Computed properties of CuIn3As2O2 (P-4m2)

CuIn3As2O2 was modelled from AgIn3As2S2 (P-4m2; itself a constructed crystal) by replacing Ag by Cu, then replacing S by O.

How was it computed?
We optimised the atoms and lattice with plane-wave r2SCAN in VASP, keeping the symmetry. For comparison we relaxed it with PBEsol (VASP) and the machine-learned potential SevenNet-0.

Computing times, on virtual CPUs of a shared Intel Xeon server
Method | k-points | One run
r2SCAN (VASP) | 10×10×4 | 3.7 min on 16 CPUs
PBEsol (VASP) | 10×10×4 | 3 min on 4 CPUs
r2SCAN+D3(BJ) (VASP) | 10×10×4 | 14 min on 8 CPUs
MS0 (VASP) | 10×10×4 | 7 min on 16 CPUs
HSE06 (VASP) | 6×6×2 | 42 min on 16 CPUs
SevenNet-0 | n/a | under 1 s on 1 CPU
One run is the wall time to compute the 8-atom cell from scratch, at fixed geometry with those k-points, plus any analysis of its bands, orbitals and charges, which differs between methods.

A machine-learned potential finds that this structure, once disturbed, distorts and gains at least 105 meV per atom. The density of states is a broadened average over interpolated bands, and can be 20% or more from the value at the Fermi level itself. The spins were started parallel, and another order may lie lower.

What does the calculation predict?
Formation energy (eV/atom): r2SCAN gives −0.605, PBEsol gives −0.455, SevenNet-0 gives −0.478
Spin moment per atom (μB): r2SCAN gives 0.03, PBEsol gives 0.04
Volume per atom (Å³): r2SCAN gives 19.79, PBEsol gives 19.58, SevenNet-0 gives 20.62
Density of states at E_F (states/eV per atom): r2SCAN gives 0.31, PBEsol gives 0.33
Highest phonon at Γ (cm⁻¹): PBEsol gives 341, SevenNet-0 gives 317

It has no band gap in r2SCAN.

What is known of its stability?
At 0 K, r2SCAN finds it unstable against strain.

Where are the atoms?
The crystal is tetragonal, P-4m2 (No. 115), with a = 4.041 Å, c = 9.696 Å. Its sites are O 2g (1/2, 0, 0.057); As 2g (0, 1/2, 0.331); Cu 1a (0, 0, 0); In 1d (0, 0, 1/2), 2f (1/2, 1/2, 0.163).